Relaxed structures from a DFT study of interstitial Mo at the 30° Shockley partial in Si (Fd-3m)

They can include metastable forms and reference structures, such as a clean host or a free molecule. Learned potentials proposed many of the starting structures, and made any amorphous part.

The defect in the dipole's cell (MoSi576, charge +2, net moment 0.1 μB), relaxed in r2SCAN:
577
Lattice="20.5541 -18.8822 0.9265 19.5229 18.8822 -0.7957 0 0 15.3992" pbc="T T T"
Si 11.992 9.029 -0.319
Si 27.567 9.826 -0.264
Si 16.496 5.887 -0.152
Si 25.38 6.671 -0.18
Si 25.362 9.023 -0.188
Si 14.232 9.808 -0.203
Si 14.259 12.175 -0.182
Si 16.546 3.531 -0.085
Si 23.219 3.53 -0.071
Si 23.171 5.882 -0.128
Si 18.722 6.666 -0.124
Si 18.705 9.023 -0.14
Si 20.928 9.805 -0.136
Si 20.938 12.163 -0.107
Si 16.5 12.95 -0.117
Si 23.157 12.949 -0.135
Si 23.193 15.306 -0.066
Si 21.012 2.738 -0.047
Si 27.627 2.839 -0.03
Si 16.562 15.309 -0.041
Si 18.802 16.104 -0.019
Si 12.375 -0.41 0.14
Si 18.908 -0.399 0.08
Si 14.547 0.389 0.068
Si 21.112 0.384 0.058
Si 12.42 -2.778 0.267
Si 25.761 -2.729 0.256
Si 28.088 -6.66 0.405
Si 10.287 -6.033 0.436
Si 10.281 -3.725 0.436
Si 30.329 -5.857 0.515
Si 30.352 -3.471 0.481
Si 8.047 -6.724 0.554
Si 5.876 -2.771 0.668
Si 32.614 -2.722 0.835
Si 5.952 -0.391 0.846
Si 3.787 0.411 0.94
Si 39.549 -0.41 1.065
Si 37.356 0.395 1.119
Si 4.065 2.764 1.165
Si 6.332 3.53 1.244
Si 32.826 -0.38 1.284
Si 6.377 5.895 1.321
Si 33.117 3.615 1.455
Si 33.137 5.953 1.489
Si 8.626 6.647 1.52
Si 28.701 6.725 1.616
Si 28.687 9.063 1.635
Si 10.877 9.832 1.583
Si 9.183 -0.623 1.715
Si 10.947 2.695 1.68
Si 30.912 2.868 1.669
Si 13.134 5.879 1.68
Si 26.501 5.918 1.74
Si 15.356 9.028 1.735
Si 24.251 9.8 1.748
Si 13.17 3.516 1.762
Si 19.838 5.88 1.809
Si 15.365 6.666 1.758
Si 22.055 6.664 1.798
Si 22.035 9.017 1.785
Si 17.588 9.807 1.782
Si 24.253 12.15 1.773
Si 17.607 12.167 1.811
Si 19.835 12.951 1.826
Si 28.842 -0.365 1.888
Si 24.465 0.387 1.937
Si 17.673 2.743 1.862
Si 24.31 2.736 1.864
Si 19.89 3.526 1.868
Si 26.488 3.568 1.872
Si 19.889 15.309 1.901
Si 22.112 16.106 1.881
Si 15.591 -0.4 2.042
Si 22.261 -0.403 1.974
Si 11.243 0.369 2.038
Si 17.796 0.39 2.003
Si 17.975 -16.119 2.108
Si 20.197 -15.32 2.084
Si 20.174 -3.537 2.113
Si 15.723 -2.754 2.129
Si 22.391 -2.755 2.119
Si 20.244 -12.962 2.157
Si 15.826 -12.155 2.211
Si 22.473 -12.178 2.171
Si 15.825 -9.806 2.235
Si 22.489 -9.817 2.2
Si 18.041 -9.025 2.197
Si 24.721 -9.039 2.246
Si 18.016 -6.672 2.182
Si 24.71 -6.675 2.223
Si 13.57 -5.904 2.245
Si 20.233 -5.891 2.172
Si 13.524 -3.551 2.193
Si 26.904 -3.522 2.217
Si 26.941 -5.888 2.301
Si 9.168 -2.883 2.328
Si 29.125 -2.696 2.301
Si 30.898 0.609 2.261
Si 29.201 -9.852 2.403
Si 11.388 -9.061 2.354
Si 11.374 -6.724 2.373
Si 31.456 -6.671 2.47
Si 6.94 -5.955 2.498
Si 6.959 -3.616 2.545
Si 33.702 -5.911 2.662
Si 33.753 -3.547 2.742
Si 7.254 0.367 2.697
Si 36.018 -2.777 2.818
Si 2.717 -0.407 2.857
Si 0.526 0.398 2.91
Si 36.293 -0.423 3.039
Si 34.129 0.382 3.131
Si 7.476 2.707 3.152
Si 34.205 2.762 3.322
Si 32.03 6.721 3.432
Si 9.746 3.433 3.538
Si 9.752 5.824 3.478
Si 29.791 6.029 3.547
Si 11.994 9.024 3.535
Si 29.796 3.721 3.552
Si 11.987 6.645 3.58
Si 27.579 9.817 3.586
Si 14.313 2.737 3.729
Si 27.665 2.759 3.732
Si 16.491 5.884 3.7
Si 23.175 5.885 3.722
Si 18.717 6.664 3.727
Si 25.383 6.684 3.676
Si 18.704 9.022 3.71
Si 25.365 9.033 3.665
Si 14.231 9.809 3.65
Si 20.927 9.806 3.714
Si 14.255 12.177 3.674
Si 20.944 12.165 3.741
Si 16.496 12.95 3.739
Si 23.165 12.95 3.714
Si 27.695 0.391 3.801
Si 21.009 2.74 3.806
Si 16.538 3.525 3.768
Si 23.211 3.531 3.79
Si 16.553 15.309 3.818
Si 23.215 15.309 3.779
Si 18.79 16.104 3.838
Si 18.947 -0.398 3.918
Si 25.521 -0.403 3.9
Si 14.434 0.386 3.95
Si 21.15 0.387 3.897
Si 21.281 -16.117 4.002
Si 23.521 -15.322 4.024
Si 19.053 -2.751 4.028
Si 12.222 -0.428 4.047
Si 16.887 -15.314 4.05
Si 16.921 -12.957 4.117
Si 23.578 -12.961 4.099
Si 19.14 -12.172 4.089
Si 19.148 -9.814 4.118
Si 21.371 -9.034 4.121
Si 21.35 -6.677 4.105
Si 16.903 -5.892 4.108
Si 23.576 -5.899 4.133
Si 16.845 -3.539 4.054
Si 23.522 -3.543 4.065
Si 12.413 -2.773 4.124
Si 25.742 -2.749 4.104
Si 25.819 -12.187 4.163
Si 12.51 -9.83 4.249
Si 25.845 -9.819 4.184
Si 14.715 -9.027 4.169
Si 14.692 -6.678 4.158
Si 28.084 -9.04 4.3
Si 28.093 -6.659 4.251
Si 10.244 -5.912 4.294
Si 30.331 -5.842 4.348
Si 10.222 -3.552 4.3
Si 30.346 -3.452 4.286
Si 8.043 -6.72 4.407
Si 5.917 -2.792 4.512
Si 6.131 -0.429 4.635
Si 32.631 -2.739 4.658
Si 3.922 0.392 4.745
Si 30.936 0.605 4.715
Si 32.988 -0.41 5.022
Si 39.499 -0.411 4.955
Si 37.308 0.395 5.019
Si 4.085 2.756 5.006
Si 6.347 3.521 5.078
Si 6.385 5.889 5.162
Si 33.136 3.613 5.264
Si 33.144 5.95 5.33
Si 30.937 2.859 5.372
Si 8.63 6.647 5.365
Si 10.874 9.839 5.429
Si 10.92 2.681 5.546
Si 13.124 5.869 5.536
Si 28.695 6.73 5.505
Si 28.687 9.065 5.505
Si 13.156 3.501 5.619
Si 26.532 3.551 5.64
Si 26.5 5.903 5.59
Si 15.359 6.659 5.61
Si 22.056 6.664 5.648
Si 15.354 9.023 5.586
Si 22.034 9.018 5.635
Si 17.587 9.802 5.632
Si 24.249 9.799 5.601
Si 24.248 12.148 5.629
Si 28.98 -0.371 5.658
Si 17.674 2.744 5.711
Si 24.338 2.74 5.709
Si 19.887 3.527 5.719
Si 19.84 5.882 5.658
Si 17.61 12.162 5.659
Si 19.839 12.949 5.674
Si 19.896 15.308 5.744
Si 22.122 16.107 5.722
Si 15.626 -0.401 5.847
Si 22.239 -0.405 5.849
Si 17.822 0.391 5.824
Si 24.434 0.387 5.821
Si 20.185 -15.319 5.938
Si 17.959 -16.118 5.96
Si 20.239 -12.961 6.009
Si 22.468 -12.174 6.024
Si 18.04 -9.026 6.048
Si 18.013 -6.673 6.036
Si 20.231 -5.893 6.024
Si 13.53 -3.555 6.042
Si 20.172 -3.538 5.965
Si 15.728 -2.755 5.971
Si 22.388 -2.758 5.97
Si 11.086 0.35 5.988
Si 15.83 -12.154 6.055
Si 15.825 -9.805 6.084
Si 22.489 -9.814 6.05
Si 24.722 -9.035 6.097
Si 24.715 -6.671 6.072
Si 13.575 -5.908 6.087
Si 26.949 -5.882 6.146
Si 26.917 -3.514 6.061
Si 29.154 -2.697 6.132
Si 11.389 -9.065 6.177
Si 11.378 -6.728 6.174
Si 29.201 -9.853 6.251
Si 31.447 -6.661 6.314
Si 9.142 -2.873 6.306
Si 6.935 -5.959 6.356
Si 6.942 -3.621 6.426
Si 33.693 -5.905 6.517
Si 33.736 -3.539 6.599
Si 7.089 0.396 6.649
Si 35.997 -2.77 6.674
Si 2.779 -0.406 6.657
Si 0.585 0.398 6.724
Si 36.168 -0.407 6.927
Si 9.139 -0.62 6.96
Si 33.966 0.418 7.023
Si 7.448 2.726 7.023
Si 34.166 2.779 7.171
Si 9.744 5.832 7.332
Si 32.033 6.718 7.274
Si 9.731 3.444 7.394
Si 29.848 3.56 7.362
Si 29.831 5.915 7.381
Si 11.981 6.652 7.431
Si 11.99 9.032 7.383
Si 27.568 9.821 7.438
Si 27.667 2.757 7.539
Si 16.497 5.887 7.55
Si 25.379 6.671 7.52
Si 25.362 9.021 7.515
Si 14.23 9.809 7.498
Si 14.257 12.177 7.52
Si 27.829 0.413 7.586
Si 14.327 2.736 7.577
Si 16.546 3.531 7.619
Si 23.215 3.528 7.624
Si 23.17 5.882 7.574
Si 18.722 6.666 7.578
Si 18.705 9.023 7.562
Si 20.928 9.805 7.566
Si 20.938 12.163 7.594
Si 16.499 12.95 7.583
Si 23.156 12.949 7.567
Si 23.193 15.306 7.634
Si 25.622 -0.402 7.716
Si 21.009 2.737 7.652
Si 16.56 15.309 7.658
Si 18.801 16.105 7.682
Si 21.291 -16.116 7.844
Si 12.375 -0.411 7.841
Si 18.908 -0.4 7.78
Si 14.547 0.389 7.769
Si 21.113 0.382 7.757
Si 16.866 -15.318 7.902
Si 23.53 -15.324 7.864
Si 23.583 -12.964 7.943
Si 19.134 -12.175 7.941
Si 16.837 -3.538 7.905
Si 23.529 -3.539 7.912
Si 19.046 -2.753 7.879
Si 25.755 -2.751 7.947
Si 16.913 -12.96 7.967
Si 25.825 -12.193 8.007
Si 19.147 -9.816 7.968
Si 25.846 -9.824 8.031
Si 14.709 -9.032 8.018
Si 21.371 -9.034 7.972
Si 14.682 -6.682 8.011
Si 21.354 -6.676 7.954
Si 16.893 -5.892 7.959
Si 23.581 -5.896 7.981
Si 12.42 -2.778 7.967
Si 12.495 -9.818 8.098
Si 28.084 -9.041 8.149
Si 28.089 -6.661 8.101
Si 10.287 -6.035 8.137
Si 10.281 -3.726 8.137
Si 30.333 -3.455 8.138
Si 30.326 -5.843 8.201
Si 8.048 -6.727 8.257
Si 5.876 -2.771 8.369
Si 32.605 -2.732 8.522
Si 5.952 -0.39 8.547
Si 3.786 0.411 8.641
Si 39.552 -0.41 8.769
Si 37.359 0.395 8.821
Si 32.857 -0.394 8.949
Si 4.065 2.765 8.866
Si 6.332 3.532 8.944
Si 6.377 5.897 9.021
Si 33.117 3.606 9.136
Si 33.136 5.945 9.18
Si 8.626 6.65 9.22
Si 30.91 2.858 9.311
Si 28.709 6.709 9.315
Si 28.691 9.052 9.337
Si 10.873 9.844 9.282
Si 9.183 -0.623 9.416
Si 10.947 2.695 9.381
Si 26.507 3.552 9.438
Si 13.133 5.88 9.38
Si 26.508 5.91 9.439
Si 15.355 9.029 9.436
Si 24.252 9.799 9.449
Si 13.169 3.517 9.463
Si 19.841 5.879 9.511
Si 15.364 6.667 9.459
Si 22.058 6.662 9.501
Si 22.037 9.016 9.487
Si 17.587 9.808 9.483
Si 24.253 12.149 9.474
Si 17.606 12.168 9.511
Si 19.834 12.952 9.527
Si 28.844 -0.394 9.561
Si 24.468 0.379 9.628
Si 17.678 2.742 9.565
Si 24.321 2.73 9.553
Si 19.897 3.524 9.572
Si 19.887 15.309 9.601
Si 22.111 16.107 9.581
Si 15.592 -0.401 9.742
Si 22.262 -0.408 9.673
Si 11.243 0.369 9.738
Si 17.798 0.389 9.703
Si 17.968 -16.119 9.798
Si 20.192 -15.32 9.782
Si 20.174 -3.539 9.812
Si 15.723 -2.755 9.829
Si 22.392 -2.76 9.817
Si 30.9 0.595 9.824
Si 20.243 -12.962 9.855
Si 15.825 -12.158 9.907
Si 22.472 -12.179 9.87
Si 15.823 -9.809 9.932
Si 22.488 -9.819 9.899
Si 18.039 -9.028 9.895
Si 24.721 -9.04 9.945
Si 18.015 -6.674 9.881
Si 24.709 -6.678 9.922
Si 13.57 -5.906 9.945
Si 20.232 -5.894 9.871
Si 13.524 -3.552 9.893
Si 26.902 -3.527 9.914
Si 26.941 -5.89 9.999
Si 9.168 -2.882 10.027
Si 29.128 -2.707 9.988
Si 29.2 -9.849 10.103
Si 11.39 -9.066 10.051
Si 11.374 -6.727 10.073
Si 31.449 -6.653 10.166
Si 6.941 -5.955 10.198
Si 6.96 -3.616 10.245
Si 33.698 -5.906 10.364
Si 33.744 -3.541 10.44
Si 7.255 0.368 10.397
Si 36.013 -2.777 10.516
Si 2.717 -0.406 10.559
Si 0.525 0.399 10.613
Si 36.289 -0.423 10.739
Si 34.121 0.379 10.827
Si 7.476 2.708 10.852
Si 34.207 2.756 11.006
Si 32.034 6.714 11.126
Si 9.746 3.435 11.237
Si 29.812 3.702 11.206
Si 9.751 5.826 11.178
Si 11.991 9.03 11.232
Si 27.605 2.782 11.347
Si 29.797 6.016 11.257
Si 11.986 6.649 11.279
Si 14.229 9.812 11.35
Si 27.581 9.814 11.283
Si 14.314 2.736 11.428
Si 16.491 5.883 11.399
Si 23.182 5.881 11.424
Si 18.718 6.664 11.427
Si 25.391 6.676 11.372
Si 18.704 9.022 11.409
Si 25.368 9.027 11.363
Si 20.928 9.806 11.413
Si 14.252 12.181 11.374
Si 20.944 12.164 11.44
Si 16.494 12.952 11.439
Si 23.165 12.951 11.413
Si 27.692 0.305 11.476
Si 21.027 2.74 11.507
Si 16.54 3.525 11.467
Si 23.239 3.527 11.487
Si 16.549 15.312 11.518
Si 23.215 15.309 11.478
Si 18.787 16.104 11.538
Si 18.95 -0.397 11.618
Si 25.502 -0.417 11.604
Si 14.435 0.386 11.649
Si 21.155 0.386 11.595
Si 21.278 -16.116 11.701
Si 16.89 -15.314 11.747
Si 23.519 -15.321 11.723
Si 19.055 -2.752 11.727
Si 12.222 -0.428 11.747
Si 16.92 -12.958 11.814
Si 23.578 -12.961 11.799
Si 19.14 -12.173 11.789
Si 19.146 -9.816 11.818
Si 21.37 -9.037 11.821
Si 21.348 -6.68 11.805
Si 16.903 -5.893 11.807
Si 23.574 -5.906 11.832
Si 23.518 -3.552 11.765
Si 16.846 -3.54 11.753
Si 12.413 -2.773 11.823
Si 25.737 -2.758 11.801
Si 25.819 -12.185 11.863
Si 12.51 -9.834 11.948
Si 25.845 -9.817 11.884
Si 14.716 -9.03 11.868
Si 14.693 -6.679 11.858
Si 28.084 -9.037 12.001
Si 28.092 -6.655 11.951
Si 10.245 -5.913 11.993
Si 10.223 -3.552 11.999
Si 30.343 -3.432 11.994
Si 8.045 -6.722 12.106
Si 30.328 -5.83 12.054
Si 5.917 -2.791 12.211
Si 30.916 0.563 12.226
Si 6.131 -0.429 12.334
Si 32.63 -2.726 12.363
Si 3.923 0.393 12.444
Si 32.972 -0.386 12.73
Si 39.492 -0.41 12.657
Si 37.297 0.394 12.723
Si 4.084 2.756 12.705
Si 6.346 3.521 12.777
Si 6.385 5.89 12.861
Si 31.047 2.859 13.019
Si 33.215 3.63 12.988
Si 33.142 5.969 13.036
Si 8.631 6.647 13.065
Si 10.874 9.842 13.13
Si 29.025 -0.465 13.248
Si 10.919 2.681 13.245
Si 13.124 5.869 13.233
Si 28.705 6.735 13.205
Si 28.691 9.07 13.203
Mo 28.828 2.003 13.26
Si 13.155 3.501 13.316
Si 26.516 5.913 13.29
Si 15.358 6.659 13.308
Si 22.058 6.664 13.345
Si 15.354 9.022 13.284
Si 22.035 9.017 13.334
Si 17.587 9.803 13.331
Si 24.25 9.798 13.297
Si 24.249 12.147 13.327
Si 17.679 2.744 13.408
Si 24.352 2.729 13.421
Si 19.894 3.526 13.416
Si 26.538 3.567 13.382
Si 19.841 5.881 13.357
Si 17.61 12.163 13.357
Si 19.839 12.95 13.373
Si 19.895 15.308 13.443
Si 22.122 16.107 13.421
Si 15.627 -0.401 13.546
Si 17.823 0.391 13.523
Si 24.433 0.382 13.524
Si 20.184 -15.319 13.638
Si 22.236 -0.406 13.551
Si 17.957 -16.119 13.66
Si 20.238 -12.96 13.709
Si 22.468 -12.173 13.724
Si 18.042 -9.026 13.748
Si 18.014 -6.672 13.736
Si 20.231 -5.893 13.724
Si 13.531 -3.555 13.741
Si 20.172 -3.538 13.666
Si 15.729 -2.755 13.67
Si 22.389 -2.758 13.671
Si 11.087 0.35 13.687
Si 15.836 -12.152 13.755
Si 15.825 -9.803 13.785
Si 22.489 -9.813 13.75
Si 24.723 -9.033 13.798
Si 24.715 -6.668 13.773
Si 13.576 -5.907 13.787
Si 26.95 -5.877 13.848
Si 26.91 -3.506 13.767
Si 11.392 -9.063 13.877
Si 11.379 -6.727 13.873
Si 29.167 -2.731 13.896
Si 29.201 -9.851 13.951
Si 31.446 -6.656 14.016
Si 9.142 -2.872 14.004
Si 6.934 -5.958 14.052
Si 6.942 -3.62 14.124
Si 33.691 -5.901 14.219
Si 33.735 -3.532 14.303
Si 7.089 0.396 14.348
Si 35.996 -2.769 14.376
Si 2.779 -0.406 14.355
Si 0.584 0.398 14.422
Si 36.147 -0.405 14.629
Si 9.139 -0.62 14.659
Si 33.938 0.425 14.747
Si 7.448 2.725 14.722
Si 34.184 2.777 14.912
Si 9.744 5.831 15.031
Si 32.032 6.725 14.984
Si 9.731 3.443 15.093
Si 29.828 3.582 15.144
Si 29.827 5.927 15.086
Si 11.983 6.649 15.129
Si 27.825 0.467 15.303
Si 14.326 2.736 15.274
Si 25.631 -0.372 15.418
Si 21.291 -16.117 15.543
Si 16.881 -15.316 15.611
Si 23.53 -15.324 15.563
Si 23.583 -12.964 15.643
Si 19.137 -12.172 15.642
Si 16.837 -3.537 15.605
Si 23.534 -3.526 15.614
Si 19.046 -2.752 15.579
Si 16.915 -12.957 15.671
Si 25.825 -12.193 15.707
Si 19.15 -9.813 15.669
Si 25.846 -9.824 15.732
Si 14.711 -9.03 15.72
Si 21.374 -9.03 15.672
Si 14.682 -6.68 15.711
Si 21.358 -6.67 15.654
Si 16.894 -5.891 15.659
Si 23.586 -5.887 15.682
Si 12.496 -9.812 15.8
Si 28.083 -9.042 15.849
